Trigonal V3Mn3Sb2 from first principles

V3Mn3Sb2 was modelled from V3Mo3Sb2 (R32; itself a constructed crystal) by replacing Mo by Mn.

Structure relaxed by r2SCAN in the program VASP. Also run on that structure: RPA@r2SCAN (VASP). Relaxed separately: PBEsol (VASP) and the machine-learned potential SevenNet-l3i5.

Computing times, on virtual CPUs of a shared Intel Xeon server
Method | k-points | One run
r2SCAN (VASP) | 7×7×7 | not given
PBEsol (VASP) | 7×7×7 | not given
MGGAC (VASP) | 7×7×7 | not given
RPA@r2SCAN (VASP) | n/a | not given
SevenNet-l3i5 | n/a | under 1 s on 1 CPU
PBEsol+DMFT (w2dynamics) | 8×8×8 | 9.2 min on 8 CPUs
One run is the wall time to compute the 8-atom cell from scratch, at fixed geometry with those k-points, plus any analysis of its bands, orbitals and charges, which differs between methods. The RPA's time for a cell covers about twenty starts of its program, on the primitive cell and several k-meshes, which count as one run. DMFT's k-points and times are for primitive cells, which can have fewer atoms, and one run covers its bands and all the iterations of its loop.

The properties listed below are for a state with no moment on Mn. The formation energy's elemental references include antiferromagnetic fcc Mn. The RPA's numerical error is about 5 meV per atom in a crystal with a clear gap and 15 in one without, or at times three times that, so it doesn't resolve smaller differences. Its formation energies count from magnetic elements whose own energies can be 0.1 to 0.2 eV per atom off. The density of states is a broadened average over interpolated bands, and can be 20% or more from the value at the Fermi level itself. A review of the runs doubts the formation energy, density of states and volume per atom from r2SCAN (VASP) and MGGAC (VASP), as a missing or small moment may come from starting with too little spin, or none.

Property | r2SCAN | PBEsol | RPA@r2SCAN | SevenNet-l3i5
Formation energy (eV/atom) | 0.112 | −0.096 | −0.124 | −0.126
Volume per atom (Å³) | 13.69 | 13.46 | n/a | 14.54
Bulk modulus (GPa) | n/a | n/a | n/a | 118
Density of states at E_F (states/eV per atom) | 0.92 | 1.00 | n/a | n/a

It has no band gap in r2SCAN, and the states at the Fermi level are mainly Mn d and V d. Dynamical mean-field theory (PBEsol+DMFT in w2dynamics; U = 6 eV and J = 0.76 eV on Mn d; U = 4.9 eV and J = 0.64 eV on V d; a static U of 2 eV on Sb p) describes the paramagnet at 600 K. Such results depend on U and J, and some true Mott insulators stay metals. The paramagnet is a Fermi liquid. It has a mass enhancement of 1.7 and unscreened d moments of up to 0.7 μB.

At 0 K, SevenNet-l3i5 finds no imaginary vibration in a supercell of 64 atoms. In r2SCAN it is unstable against its elements.

Trigonal, R32 (No. 155, hexagonal axes), with a = 6.766 Å, c = 8.287 Å
V 9d (0, 0.2374, 0)
Mn 9e (0, 0.7349, 1/2)
Sb 6c (0, 0, 0.267)